Relaxed point defects in La8Si5ON14 (P-1)

Each is one defect in a periodic cell, named by the atoms that it adds and removes. Nearby atoms may have rearranged, and its site needn't be the most stable one. Unless it was free, the lattice is the bulk crystal's, which may come from another functional.

N in place of one La atom (La31N57O4Si20, charge -5, atomic moments summing to 0.7 μB), loosely relaxed in r2SCAN:
112
Lattice="-11.497 0.0023 -0.0002 -5.5757 11.394 0.0148 -0.0016 -5.0963 -12.4745" pbc="T T T"
N -5.632 -4.933 -12.396
Si -6.986 2.662 -12.052
La -9.748 4.279 -12.148
N -11.49 -1.363 -11.983
Si -12.764 2.545 -12.043
La -15.322 4.444 -12.013
N -5.775 -1.435 -11.926
N -8.666 -1.209 -11.899
N -2.952 -1.141 -11.925
N -12.779 4.211 -11.581
N -7.304 4.254 -11.419
La -9.923 1.051 -11.294
La -4.204 1.155 -11.272
Si -12.235 5.762 -11.166
Si -6.594 5.778 -11.153
N -2.175 -4.384 -10.869
N -13.56 6.817 -10.875
N -6.946 1.502 -10.775
N -12.982 1.518 -10.674
La -4.351 -3.323 -10.591
La -10.109 -3.396 -10.528
La -12.916 -0.802 -10.007
La -7.152 -0.77 -9.953
N -11.14 5.655 -9.811
N -5.456 5.707 -9.822
N -3.999 3.219 -9.672
N -9.836 3.042 -9.645
O -4.41 -0.075 -9.202
O -10.153 -0.136 -9.134
La -7.431 3.134 -8.981
La -13.15 3.157 -8.996
Si -10.253 4.533 -8.856
Si -4.554 4.633 -8.833
N -11.465 -2.496 -8.636
N -5.711 -2.394 -8.642
N -2.878 -2.249 -8.485
N -8.696 -2.399 -8.397
La -12.794 7.02 -8.364
La -7.204 7.058 -8.33
Si -4.35 -1.455 -8.175
Si -10.145 -1.514 -8.143
N -8.872 5.205 -7.982
N -14.777 5.429 -7.902
N -7.124 0.93 -7.486
N -12.949 0.97 -7.482
N -11.12 4.09 -7.377
N -5.399 4.066 -7.383
La -10.411 1.448 -7.31
La -4.62 1.492 -7.339
N -4.467 -0.798 -6.597
La -6.942 -1.46 -6.464
N -10.374 -0.977 -6.522
Si -9.562 4.459 -6.534
Si -3.855 4.486 -6.523
La -1.638 -1.399 -6.44
N -8.522 3.049 -6.324
N -14.256 3.159 -6.305
Si -7.449 1.727 -6.009
Si -13.228 1.787 -6.008
N -12.968 7.062 -6.018
N -6.635 7.217 -5.969
La -15.582 7.602 -6.039
N -11.679 2.167 -5.169
La -12.316 4.801 -5.215
La -6.72 4.779 -5.225
N -5.927 2.195 -5.147
N -9.84 5.089 -4.987
N -4.196 5.228 -5.02
N -8.052 0.837 -4.611
N -2.357 0.892 -4.636
Si -12.803 7.736 -4.465
Si -6.912 7.753 -4.355
N -11.656 8.977 -4.368
La -4.253 -0.893 -4.086
La -9.979 -0.801 -4.137
N -8.262 8.742 -4.07
N -14.276 8.494 -4.03
N -5.574 8.703 -3.853
Si -12.553 1.671 -3.71
Si -6.774 1.662 -3.684
La -9.663 3.099 -3.52
La -3.946 3.149 -3.501
O -7.001 6.365 -3.379
O -12.419 6.483 -3.388
N -13.052 3.138 -2.913
N -7.307 3.111 -2.884
N -11.638 0.621 -2.699
La -9.851 7.108 -2.741
N -5.894 0.633 -2.635
La -4.201 7.107 -2.472
La -12.684 9.579 -2.088
La -6.995 9.654 -1.956
N -10.36 9.348 -1.909
N -10.018 4.751 -1.766
N -9.287 -0.627 -1.66
N -4.464 4.841 -1.718
N -3.255 -0.282 -1.568
Si -10.522 0.515 -1.358
Si -4.716 0.583 -1.343
La -12.697 5.204 -1.246
La -7.12 5.175 -1.229
N -4.118 2.156 -1.108
N -9.846 2.027 -1.019
La -1.719 1.88 -0.572
N -8.316 7.389 -0.627
N -14.127 7.475 -0.62
La -7.398 1.885 -0.522
Si -10.046 3.641 -0.452
N -5.524 7.809 -0.493
Si -4.354 3.708 -0.439
N -11.347 7.213 -0.418
N -5.585 11.365 -0.016

N in place of one Si atom (La32N57O4Si19, charge +1), loosely relaxed in r2SCAN:
112
Lattice="-11.497 0.0023 -0.0002 -5.5757 11.394 0.0148 -0.0016 -5.0963 -12.4745" pbc="T T T"
N -5.743 -5.065 -12.461
N -11.452 -5.016 -12.432
Si -12.749 2.704 -12.074
Si -6.964 2.685 -12.072
La -15.43 4.406 -11.971
La -9.635 4.43 -11.961
N -11.502 -1.456 -11.924
N -5.751 -1.385 -11.887
N -8.684 -1.17 -11.875
N -2.921 -1.134 -11.879
N -12.994 4.288 -11.412
N -7.17 4.276 -11.425
La -4.187 1.12 -11.257
La -9.977 1.158 -11.304
Si -12.315 5.816 -11.126
Si -6.534 5.817 -11.114
N -7.963 -4.397 -10.836
N -12.79 1.526 -10.82
N -6.964 1.507 -10.81
N -7.782 6.957 -10.809
La -10.085 -3.304 -10.55
La -4.335 -3.316 -10.52
La -7.162 -0.713 -9.991
La -12.77 -0.655 -9.919
N -11.185 5.734 -9.784
N -5.404 5.744 -9.773
N -9.708 3.232 -9.656
N -4.013 3.194 -9.624
O -10.437 0.178 -9.344
O -4.41 -0.103 -9.131
La -13.151 3.175 -9.001
La -7.372 3.166 -9.015
Si -10.271 4.639 -8.812
Si -4.523 4.636 -8.791
N -5.775 -2.417 -8.519
La -12.853 7.019 -8.351
N -11.26 -2.398 -8.261
N -2.932 -2.352 -8.292
La -7.128 7.008 -8.33
N -8.962 -2.408 -8.146
Si -4.4 -1.451 -8.113
N -14.729 5.412 -7.836
N -8.999 5.437 -7.846
N -10.144 -1.941 -7.734
N -12.924 0.924 -7.477
N -7.214 0.931 -7.484
La -10.36 1.412 -7.491
N -11.131 4.042 -7.381
La -4.633 1.504 -7.291
N -5.385 4.071 -7.346
N -10.188 -1.165 -6.65
N -4.556 -0.908 -6.488
Si -9.611 4.45 -6.505
Si -3.842 4.448 -6.487
La -7.167 -1.332 -6.363
La -1.578 -1.342 -6.378
N -14.259 3.107 -6.279
N -8.519 3.124 -6.276
Si -13.184 1.761 -6.003
Si -7.489 1.763 -6.007
N -12.507 7.174 -5.96
N -6.739 7.161 -5.963
La -9.915 7.585 -6.014
La -15.624 7.506 -5.939
La -12.436 4.737 -5.163
La -6.705 4.727 -5.168
N -11.666 2.175 -5.133
N -5.942 2.17 -5.148
N -4.128 5.238 -4.994
N -9.907 5.264 -5.025
N -8.077 0.825 -4.628
N -2.311 0.821 -4.638
Si -12.703 7.725 -4.336
Si -6.955 7.725 -4.349
N -14.151 8.636 -4.164
N -8.403 8.638 -4.197
La -10.001 -0.757 -4.107
La -4.247 -0.731 -4.085
N -11.381 8.742 -3.927
N -5.627 8.735 -3.926
Si -12.553 1.662 -3.681
Si -6.806 1.661 -3.686
La -9.687 3.145 -3.472
La -3.95 3.148 -3.438
O -12.709 6.376 -3.329
O -6.978 6.378 -3.337
N -13.086 3.117 -2.881
N -7.317 3.129 -2.897
N -11.669 0.608 -2.65
N -5.918 0.616 -2.644
La -9.887 7.106 -2.483
La -4.13 7.111 -2.461
La -12.742 9.676 -1.958
La -6.974 9.672 -1.955
N -9.335 -0.66 -1.691
N -10.138 4.831 -1.682
N -4.396 4.829 -1.681
N -3.524 -0.597 -1.631
Si -10.509 0.545 -1.343
Si -4.765 0.547 -1.323
La -12.805 5.209 -1.181
La -7.047 5.231 -1.205
N -9.808 2.069 -1.068
N -4.119 2.085 -1.018
N -14.11 7.536 -0.637
N -8.326 7.556 -0.649
N -11.306 7.791 -0.551
La -1.668 1.935 -0.49
La -7.375 1.965 -0.508
N -5.524 7.737 -0.543
Si -10.068 3.661 -0.42
Si -4.32 3.687 -0.39

N in place of one Si atom (La32N57O4Si19, charge -1), loosely relaxed in r2SCAN:
112
Lattice="-11.497 0.0023 -0.0002 -5.5757 11.394 0.0148 -0.0016 -5.0963 -12.4745" pbc="T T T"
Si -12.684 2.656 -12.064
Si -6.97 2.642 -12.027
La -15.371 4.402 -11.968
N -11.496 -1.462 -11.927
N -5.763 -1.427 -11.931
N -8.694 -1.181 -11.89
N -2.936 -1.161 -11.929
La -9.61 4.43 -11.849
N -7.189 4.224 -11.364
La -10.007 1.072 -11.278
La -4.296 1.093 -11.306
N -12.909 4.221 -11.335
Si -12.252 5.776 -11.103
Si -6.55 5.78 -11.134
N -12.591 1.41 -10.875
N -6.918 1.454 -10.772
N -13.51 6.918 -10.823
N -7.8 6.918 -10.834
La -10.062 -3.35 -10.474
La -4.368 -3.341 -10.55
La -12.945 -0.818 -10.02
La -7.189 -0.818 -9.943
N -10.972 5.833 -9.867
N -5.399 5.788 -9.821
N -4.143 3.213 -9.652
N -9.717 3.287 -9.368
O -4.275 -0.099 -9.154
O -10.046 -0.047 -9.116
La -13.3 2.971 -9.009
La -7.344 3.023 -8.917
Si -4.592 4.661 -8.799
Si -10.53 4.649 -8.664
N -11.466 -2.406 -8.554
N -5.717 -2.414 -8.586
La -12.817 6.925 -8.353
La -7.087 7.088 -8.362
N -8.703 -2.358 -8.273
N -2.939 -2.401 -8.343
Si -4.361 -1.457 -8.16
Si -10.124 -1.397 -8.1
N -11.912 4.298 -7.753
N -14.894 5.518 -7.8
N -7.005 0.818 -7.483
N -13.036 0.96 -7.422
N -5.472 4.072 -7.361
La -4.59 1.457 -7.259
N -9.462 5.498 -7.34
La -10.339 1.714 -7.239
N -4.484 -0.97 -6.503
N -10.365 -0.832 -6.495
Si -3.949 4.511 -6.467
La -7.176 -1.417 -6.44
La -1.4 -1.286 -6.428
N -8.399 2.924 -6.281
N -2.871 3.161 -6.191
N -9.988 5.111 -6.18
La -15.689 7.585 -6.054
Si -7.364 1.624 -5.993
Si -13.264 1.823 -5.972
N -12.347 7.229 -5.982
N -6.779 7.25 -5.987
La -9.811 7.829 -6.026
La -12.363 4.762 -5.404
La -6.929 4.698 -5.312
N -11.708 2.277 -5.156
N -5.823 2.079 -5.093
N -4.24 5.316 -4.99
N -9.51 5.477 -5.02
N -7.927 0.648 -4.624
N -2.323 0.9 -4.585
Si -12.638 7.714 -4.351
Si -6.946 7.728 -4.335
N -14.119 8.576 -4.226
La -9.927 -0.793 -4.11
La -4.214 -0.688 -4.08
N -8.348 8.705 -4.112
N -11.335 8.74 -3.87
N -5.581 8.674 -3.885
Si -6.755 1.581 -3.674
Si -12.54 1.706 -3.668
La -9.676 3.112 -3.466
La -3.942 3.205 -3.531
O -12.657 6.348 -3.376
O -7.048 6.362 -3.35
N -7.354 3.029 -2.901
N -13.058 3.117 -2.812
N -11.611 0.614 -2.71
N -5.9 0.55 -2.605
La -9.845 7.129 -2.468
La -4.113 7.086 -2.519
La -6.945 9.645 -1.937
La -12.673 9.663 -1.944
N -10.111 4.796 -1.708
N -4.42 4.828 -1.691
N -9.262 -0.639 -1.63
N -3.485 -0.63 -1.589
Si -10.502 0.513 -1.356
Si -4.736 0.508 -1.31
La -12.784 5.181 -1.239
La -7.066 5.189 -1.217
N -9.831 2.049 -1.082
N -4.108 2.059 -1.056
N -14.087 7.507 -0.587
N -11.257 7.795 -0.561
La -7.4 1.883 -0.517
La -1.678 1.889 -0.529
N -8.361 7.462 -0.544
N -5.548 7.724 -0.541
Si -10.071 3.631 -0.425
Si -4.337 3.652 -0.437
N -11.316 11.37 0.005
N -5.595 11.366 -0.033

N in place of one Si atom (La32N57O4Si19, charge -3), loosely relaxed in r2SCAN:
112
Lattice="-11.497 0.0023 -0.0002 -5.5757 11.394 0.0148 -0.0016 -5.0963 -12.4745" pbc="T T T"
Si -12.74 2.646 -12.067
Si -6.996 2.65 -12.009
La -15.401 4.403 -11.988
N -11.513 -1.418 -11.934
N -5.786 -1.407 -11.942
N -8.71 -1.181 -11.859
N -2.941 -1.151 -11.928
La -9.679 4.409 -11.875
N -13 4.236 -11.428
N -7.244 4.251 -11.39
La -4.274 1.106 -11.29
La -10.018 1.095 -11.233
Si -12.332 5.779 -11.171
Si -6.537 5.78 -11.168
N -2.131 -4.406 -10.899
N -13.569 6.929 -10.872
N -12.634 1.476 -10.813
N -6.959 1.498 -10.732
La -10.076 -3.295 -10.502
La -4.299 -3.492 -10.417
La -12.958 -0.782 -9.99
La -7.149 -0.785 -9.931
N -11.136 5.743 -9.923
N -5.351 5.713 -9.886
N -4.014 3.165 -9.667
N -9.823 3.252 -9.406
O -4.365 -0.15 -9.175
O -10.017 0.017 -9.089
La -13.136 3.151 -8.997
La -7.472 3.154 -8.887
Si -4.538 4.604 -8.855
N -5.678 -2.499 -8.551
N -11.444 -2.331 -8.61
Si -10.344 4.79 -8.645
N -2.875 -2.332 -8.366
La -12.831 6.952 -8.369
La -7.038 7.023 -8.393
N -8.683 -2.323 -8.312
Si -4.347 -1.498 -8.134
Si -10.104 -1.358 -8.113
N -9.084 5.828 -8.074
N -14.8 5.421 -7.873
N -7.043 0.844 -7.494
N -13.016 0.983 -7.49
N -11.581 4.433 -7.485
N -5.44 4.071 -7.415
La -4.62 1.453 -7.336
La -10.354 1.788 -7.237
La -1.437 -1.344 -6.473
N -10.367 -0.861 -6.492
N -4.517 -0.946 -6.519
Si -3.93 4.476 -6.523
La -7.116 -1.434 -6.432
N -8.415 2.991 -6.32
N -2.885 3.104 -6.261
La -9.796 7.298 -6.232
La -15.621 7.632 -6.056
Si -7.396 1.664 -6.018
Si -13.277 1.78 -6.007
N -12.586 7.285 -5.985
N -6.701 7.258 -5.995
La -6.804 4.669 -5.289
La -12.616 4.785 -5.334
N -11.747 2.259 -5.165
N -5.857 2.118 -5.135
N -4.138 5.293 -5.041
N -9.105 5.324 -4.758
N -10.328 5.346 -4.703
N -7.963 0.708 -4.633
N -2.34 0.855 -4.616
Si -12.731 7.739 -4.328
Si -6.924 7.715 -4.346
N -14.2 8.61 -4.151
La -9.968 -0.752 -4.134
La -4.213 -0.832 -4.145
N -8.39 8.572 -4.111
N -5.614 8.727 -3.869
N -11.43 8.739 -3.825
Si -6.756 1.601 -3.696
Si -12.571 1.694 -3.694
La -3.994 3.134 -3.495
La -9.698 3.162 -3.515
O -6.863 6.345 -3.354
O -12.788 6.364 -3.358
N -7.29 3.043 -2.879
N -13.119 3.11 -2.854
N -11.644 0.63 -2.707
N -5.852 0.552 -2.685
La -4.157 7.064 -2.534
La -9.906 7.179 -2.422
La -6.958 9.642 -1.931
La -12.715 9.703 -1.948
N -10.094 4.832 -1.686
N -4.407 4.79 -1.7
N -9.27 -0.607 -1.65
N -9.087 10.722 -1.58
Si -10.513 0.534 -1.373
Si -4.75 0.487 -1.345
La -12.828 5.177 -1.236
La -7.072 5.186 -1.236
N -9.856 2.07 -1.065
N -4.119 2.031 -1.034
N -14.127 7.444 -0.591
La -7.396 1.916 -0.519
La -1.671 1.903 -0.532
N -8.377 7.466 -0.545
N -5.568 7.718 -0.519
N -11.295 7.786 -0.535
Si -4.347 3.631 -0.413
Si -10.079 3.663 -0.422
N -11.379 11.339 -0.066
N -5.604 11.34 -0.078

N in place of one Si atom (La32N57O4Si19, charge -5), loosely relaxed in r2SCAN:
112
Lattice="-11.497 0.0023 -0.0002 -5.5757 11.394 0.0148 -0.0016 -5.0963 -12.4745" pbc="T T T"
N -5.772 -1.408 -11.957
N -2.931 -1.122 -11.97
Si -6.972 2.639 -12.028
Si -12.744 2.684 -12.048
La -15.418 4.381 -12.005
La -9.638 4.444 -11.892
N -11.529 -1.624 -11.732
N -8.71 -1.27 -11.749
N -7.198 4.235 -11.413
N -13.035 4.257 -11.363
La -4.271 1.086 -11.3
La -9.999 1.132 -11.243
Si -12.313 5.79 -11.17
Si -6.533 5.775 -11.186
N -7.938 -4.428 -10.853
N -2.163 -4.444 -10.941
N -12.635 1.452 -10.847
N -6.908 1.464 -10.77
La -4.302 -3.455 -10.462
La -10.047 -3.33 -10.367
La -12.947 -0.805 -9.971
N -11.057 5.776 -9.98
La -7.136 -0.796 -9.893
N -5.362 5.717 -9.889
N -4.052 3.165 -9.658
N -9.808 3.206 -9.52
O -4.319 -0.169 -9.19
O -9.982 0.006 -9.07
La -13.159 3.125 -8.99
La -7.427 3.135 -8.93
Si -4.554 4.613 -8.841
Si -10.307 4.741 -8.737
N -5.662 -2.499 -8.54
N -2.854 -2.357 -8.453
N -11.436 -2.339 -8.488
La -7.08 6.992 -8.411
La -12.769 6.887 -8.336
N -8.683 -2.337 -8.198
N -8.977 5.681 -8.169
Si -4.306 -1.523 -8.143
Si -10.094 -1.332 -8.047
N -14.827 5.468 -7.888
N -11.623 4.393 -7.662
N -6.846 0.672 -7.529
N -13.119 1.003 -7.452
La -4.536 1.448 -7.353
N -5.435 4.089 -7.4
La -10.351 1.804 -7.23
N -8.296 2.807 -6.611
La -1.472 -1.337 -6.475
N -4.359 -0.967 -6.525
N -10.423 -0.746 -6.476
Si -3.917 4.536 -6.496
La -7.015 -1.508 -6.399
N -2.847 3.196 -6.196
Si -7.299 1.546 -6.116
La -9.698 7.183 -6.094
La -15.694 7.628 -6.073
Si -13.29 1.83 -5.969
N -12.424 7.173 -5.954
N -6.923 7.207 -5.976
La -7.076 4.607 -5.414
La -12.171 4.782 -5.305
N -9.659 4.931 -5.311
N -5.858 2.148 -5.156
N -11.724 2.21 -5.16
N -4.23 5.355 -5.036
N -7.883 0.622 -4.728
N -2.391 0.944 -4.563
Si -12.741 7.717 -4.342
Si -6.95 7.699 -4.325
N -14.203 8.628 -4.334
La -9.933 -0.716 -4.167
N -10.061 5.673 -4.165
La -4.227 -0.815 -4.135
N -8.334 8.668 -4.006
N -5.571 8.661 -3.951
N -11.482 8.788 -3.832
Si -6.79 1.616 -3.741
Si -12.555 1.704 -3.675
La -3.943 3.206 -3.586
La -9.813 3.422 -3.343
O -6.935 6.329 -3.345
O -12.974 6.433 -3.292
N -7.416 3.044 -2.942
N -13.009 3.152 -2.832
N -11.655 0.602 -2.705
N -5.878 0.602 -2.693
La -4.106 7.046 -2.595
La -9.911 7.184 -2.436
La -6.967 9.641 -1.971
La -12.683 9.717 -1.931
N -9.252 -0.586 -1.656
N -4.448 4.798 -1.73
N -3.522 -0.647 -1.622
Si -10.512 0.535 -1.372
Si -4.763 0.515 -1.37
N -10.255 4.903 -1.342
La -12.801 5.212 -1.203
La -7.042 5.222 -1.231
N -4.101 2.041 -1.049
N -9.895 2.081 -1.036
N -14.134 7.478 -0.571
N -5.563 7.695 -0.564
La -7.443 1.92 -0.515
La -1.65 1.907 -0.527
N -8.367 7.456 -0.52
N -11.309 7.885 -0.504
Si -4.343 3.637 -0.448
Si -10.124 3.606 -0.243
N -11.408 11.332 -0.109
N -5.599 11.322 -0.09

N in place of one Si atom (La32N57O4Si19, charge -7), loosely relaxed in r2SCAN:
112
Lattice="-11.497 0.0023 -0.0002 -5.5757 11.394 0.0148 -0.0016 -5.0963 -12.4745" pbc="T T T"
N -5.793 -1.395 -11.991
N -2.955 -1.133 -11.972
Si -6.981 2.623 -12.032
Si -12.744 2.701 -12.049
La -15.419 4.386 -11.989
La -9.638 4.464 -11.885
N -11.564 -1.645 -11.715
N -8.747 -1.283 -11.734
N -7.222 4.221 -11.429
La -4.305 1.094 -11.299
N -13.024 4.269 -11.34
La -10.007 1.154 -11.234
Si -6.563 5.761 -11.189
Si -12.296 5.801 -11.148
N -2.212 -4.474 -10.965
N -12.641 1.458 -10.861
N -7.925 -4.423 -10.835
N -6.899 1.474 -10.761
La -4.322 -3.399 -10.528
La -10.06 -3.338 -10.343
La -12.964 -0.797 -9.975
N -11.013 5.795 -9.968
La -7.173 -0.776 -9.892
N -5.402 5.711 -9.888
N -4.068 3.171 -9.666
N -9.849 3.167 -9.552
O -4.31 -0.142 -9.185
O -9.982 0.014 -9.072
La -13.172 3.134 -8.97
La -7.436 3.169 -8.889
Si -4.575 4.615 -8.841
Si -10.286 4.708 -8.737
N -5.708 -2.447 -8.61
N -2.896 -2.38 -8.582
N -11.465 -2.311 -8.504
La -7.121 6.997 -8.403
La -12.752 6.882 -8.315
N -8.71 -2.346 -8.238
Si -4.318 -1.535 -8.185
N -8.856 5.495 -8.175
Si -10.104 -1.333 -8.06
N -14.834 5.485 -7.923
N -11.609 4.401 -7.664
N -6.842 0.66 -7.524
N -13.103 1.011 -7.456
N -5.43 4.1 -7.384
La -4.533 1.449 -7.334
La -10.365 1.785 -7.224
N -8.316 2.766 -6.608
La -1.496 -1.374 -6.49
N -4.311 -1.052 -6.539
N -10.406 -0.762 -6.482
Si -3.907 4.562 -6.508
La -6.976 -1.535 -6.406
N -2.844 3.2 -6.246
Si -7.294 1.529 -6.105
La -15.662 7.648 -6.075
Si -13.292 1.838 -5.971
N -12.463 7.254 -5.964
La -9.735 7.269 -5.974
N -6.909 7.294 -5.98
La -7.357 4.709 -5.401
La -12.193 4.806 -5.259
N -9.774 4.867 -5.343
N -5.835 2.087 -5.15
N -11.729 2.187 -5.153
N -4.112 5.398 -5.038
N -7.909 0.641 -4.704
N -2.418 0.981 -4.555
Si -12.721 7.741 -4.328
Si -6.92 7.739 -4.316
La -9.945 -0.697 -4.171
N -9.743 5.638 -4.179
N -14.187 8.635 -4.246
La -4.215 -0.784 -4.13
N -5.562 8.737 -3.954
N -8.321 8.675 -3.944
N -11.436 8.791 -3.843
Si -6.791 1.616 -3.731
Si -12.567 1.717 -3.668
La -3.972 3.255 -3.647
La -9.882 3.374 -3.333
O -12.851 6.444 -3.28
O -6.746 6.395 -3.325
N -7.393 3.033 -2.911
N -13 3.169 -2.823
N -11.674 0.602 -2.695
N -5.897 0.575 -2.683
La -4.135 7.062 -2.601
La -9.947 7.138 -2.436
La -6.99 9.633 -1.96
La -12.681 9.722 -1.945
N -4.426 4.807 -1.752
N -9.253 -0.571 -1.637
N -3.524 -0.625 -1.62
Si -10.533 0.529 -1.361
Si -4.774 0.524 -1.369
N -10.317 4.894 -1.32
La -7.042 5.205 -1.296
La -12.837 5.196 -1.203
N -4.117 2.052 -1.063
N -9.926 2.07 -1.005
N -14.134 7.516 -0.579
N -5.558 7.712 -0.553
La -7.474 1.917 -0.523
La -1.659 1.89 -0.528
Si -4.355 3.652 -0.472
N -8.367 7.426 -0.536
N -11.309 7.919 -0.502
Si -10.163 3.598 -0.223
N -5.829 -0.041 -0.107
N -5.62 11.3 -0.091

N in place of one Si atom (La32N57O4Si19, charge -2, atomic moments summing to 0.7 μB), loosely relaxed in r2SCAN:
112
Lattice="-11.497 0.0023 -0.0002 -5.5757 11.394 0.0148 -0.0016 -5.0963 -12.4745" pbc="T T T"
Si -12.742 2.63 -12.074
Si -6.995 2.647 -12.013
La -15.405 4.391 -11.994
N -11.502 -1.397 -11.948
N -5.786 -1.417 -11.924
N -8.704 -1.151 -11.879
N -2.939 -1.153 -11.923
La -9.679 4.391 -11.869
N -13.007 4.227 -11.456
N -7.24 4.246 -11.387
La -4.264 1.105 -11.299
La -10.014 1.091 -11.223
Si -12.346 5.767 -11.175
Si -6.538 5.777 -11.165
N -2.133 -4.41 -10.891
N -13.581 6.924 -10.879
N -12.634 1.476 -10.806
N -6.954 1.497 -10.734
La -10.091 -3.301 -10.515
La -4.31 -3.522 -10.404
La -12.959 -0.774 -9.988
La -7.153 -0.778 -9.944
N -11.18 5.723 -9.909
N -5.354 5.718 -9.878
N -4.015 3.17 -9.665
N -9.79 3.287 -9.389
O -4.371 -0.129 -9.176
O -10.026 0.021 -9.087
La -13.129 3.156 -9.015
La -7.452 3.138 -8.91
Si -4.534 4.608 -8.854
N -11.447 -2.335 -8.605
Si -10.359 4.809 -8.626
N -5.675 -2.493 -8.542
La -12.845 6.961 -8.381
La -7.051 7.023 -8.387
N -8.683 -2.32 -8.314
N -2.886 -2.32 -8.328
Si -4.355 -1.465 -8.146
Si -10.108 -1.356 -8.115
N -9.166 5.93 -8.067
N -14.792 5.42 -7.866
N -7.064 0.871 -7.481
N -13 0.982 -7.487
N -11.576 4.386 -7.463
N -5.437 4.075 -7.41
La -4.626 1.465 -7.332
La -10.353 1.821 -7.236
La -1.41 -1.323 -6.47
N -10.348 -0.87 -6.487
N -4.545 -0.945 -6.519
Si -3.926 4.472 -6.524
La -7.165 -1.398 -6.432
N -8.408 3.025 -6.26
N -2.888 3.098 -6.259
La -9.853 7.509 -6.319
La -15.648 7.624 -6.066
Si -7.4 1.681 -5.997
Si -13.27 1.78 -6.009
N -6.681 7.223 -5.993
N -12.489 7.271 -5.987
La -6.735 4.66 -5.278
La -12.65 4.774 -5.348
N -11.748 2.287 -5.159
N -5.853 2.115 -5.118
N -4.129 5.289 -5.042
N -9.121 5.325 -4.812
N -10.298 5.368 -4.726
N -7.974 0.715 -4.62
N -2.321 0.842 -4.621
Si -6.935 7.705 -4.356
Si -12.703 7.734 -4.336
N -14.183 8.592 -4.193
N -8.401 8.572 -4.168
La -9.965 -0.777 -4.127
La -4.214 -0.82 -4.139
N -5.623 8.713 -3.87
N -11.416 8.739 -3.81
Si -6.754 1.587 -3.685
Si -12.57 1.698 -3.694
La -9.678 3.034 -3.464
La -3.984 3.123 -3.475
O -6.915 6.337 -3.359
O -12.763 6.351 -3.376
N -7.319 3.025 -2.876
N -13.133 3.101 -2.845
N -5.852 0.546 -2.672
N -11.61 0.654 -2.717
La -4.146 7.047 -2.536
La -9.896 7.182 -2.419
La -6.958 9.635 -1.925
La -12.714 9.693 -1.937
N -10.085 4.789 -1.753
N -9.277 -0.627 -1.652
N -4.426 4.779 -1.696
N -9.081 10.719 -1.578
Si -10.508 0.524 -1.365
Si -4.745 0.48 -1.335
La -12.825 5.169 -1.247
La -7.079 5.188 -1.224
N -4.12 2.028 -1.026
N -9.841 2.056 -1.043
N -14.124 7.423 -0.605
La -7.381 1.92 -0.501
La -1.676 1.906 -0.522
N -8.376 7.464 -0.55
N -5.57 7.714 -0.528
N -11.293 7.756 -0.537
Si -4.349 3.626 -0.399
Si -10.069 3.668 -0.437
N -5.61 11.337 -0.08
N -11.366 11.338 -0.048

N in place of one Si atom (La32N57O4Si19, charge -4, atomic moments summing to 0.7 μB), loosely relaxed in r2SCAN:
112
Lattice="-11.497 0.0023 -0.0002 -5.5757 11.394 0.0148 -0.0016 -5.0963 -12.4745" pbc="T T T"
Si -12.734 2.65 -12.072
N -5.79 -1.395 -11.957
Si -6.999 2.639 -12.02
La -15.402 4.391 -11.994
N -11.526 -1.507 -11.877
N -2.942 -1.153 -11.94
La -9.678 4.404 -11.89
N -8.722 -1.211 -11.838
N -12.994 4.234 -11.41
N -7.246 4.24 -11.401
La -10.006 1.089 -11.271
La -4.274 1.1 -11.299
Si -12.321 5.779 -11.173
Si -6.544 5.769 -11.174
N -2.148 -4.426 -10.9
N -13.551 6.932 -10.864
N -12.619 1.458 -10.837
N -6.958 1.488 -10.741
La -10.067 -3.311 -10.469
La -4.301 -3.46 -10.434
La -12.961 -0.791 -9.995
La -7.157 -0.79 -9.927
N -5.363 5.71 -9.888
N -11.095 5.765 -9.949
N -4.027 3.164 -9.667
N -9.817 3.248 -9.423
O -4.354 -0.15 -9.176
O -10.002 0.008 -9.11
La -13.148 3.136 -8.998
La -7.47 3.146 -8.888
Si -4.548 4.604 -8.854
Si -10.343 4.782 -8.663
N -5.685 -2.484 -8.566
N -11.439 -2.338 -8.576
N -2.871 -2.338 -8.403
La -12.806 6.933 -8.36
La -7.052 7.016 -8.392
N -8.685 -2.328 -8.278
Si -4.339 -1.507 -8.138
Si -10.1 -1.347 -8.106
N -9.072 5.789 -8.052
N -14.814 5.437 -7.885
N -7.008 0.819 -7.506
N -13.046 0.987 -7.484
N -11.62 4.431 -7.548
N -5.444 4.079 -7.413
La -4.6 1.454 -7.338
La -10.364 1.789 -7.244
La -1.432 -1.345 -6.478
N -4.479 -0.953 -6.521
N -10.382 -0.807 -6.507
Si -3.931 4.495 -6.521
La -7.08 -1.449 -6.423
N -8.414 2.957 -6.36
N -2.885 3.123 -6.251
La -9.754 7.202 -6.162
La -15.626 7.643 -6.069
Si -7.382 1.647 -6.038
Si -13.285 1.792 -6
N -12.577 7.266 -5.984
N -6.774 7.262 -5.992
La -6.88 4.681 -5.291
La -12.546 4.793 -5.322
N -11.745 2.248 -5.166
N -5.855 2.132 -5.145
N -4.148 5.319 -5.047
N -7.937 0.69 -4.654
N -2.358 0.875 -4.608
N -10.365 5.379 -4.617
N -9.071 5.42 -4.524
Si -12.749 7.741 -4.335
Si -6.897 7.727 -4.334
La -9.965 -0.72 -4.151
N -14.199 8.651 -4.218
La -4.205 -0.847 -4.138
N -8.347 8.594 -4.018
N -5.581 8.763 -3.939
N -11.439 8.731 -3.824
Si -6.754 1.604 -3.711
Si -12.572 1.696 -3.691
La -9.724 3.238 -3.499
La -3.985 3.153 -3.528
O -12.906 6.404 -3.327
O -6.696 6.389 -3.324
N -7.292 3.043 -2.886
N -13.105 3.115 -2.849
N -11.662 0.62 -2.702
N -5.848 0.551 -2.7
La -4.143 7.058 -2.57
La -9.916 7.122 -2.484
La -6.971 9.624 -1.95
La -12.708 9.702 -1.949
N -9.273 -0.61 -1.653
N -4.409 4.794 -1.711
N -10.188 4.841 -1.588
N -9.08 10.739 -1.578
Si -10.52 0.528 -1.375
Si -4.753 0.493 -1.355
La -7.05 5.193 -1.268
La -12.838 5.175 -1.23
N -9.862 2.064 -1.076
N -4.127 2.036 -1.042
N -8.374 7.445 -0.559
N -14.132 7.457 -0.582
La -7.415 1.918 -0.522
La -1.676 1.888 -0.533
N -5.563 7.711 -0.519
N -11.298 7.804 -0.549
Si -10.106 3.627 -0.38
Si -4.348 3.635 -0.426
N -11.394 11.328 -0.091
N -5.607 11.332 -0.079
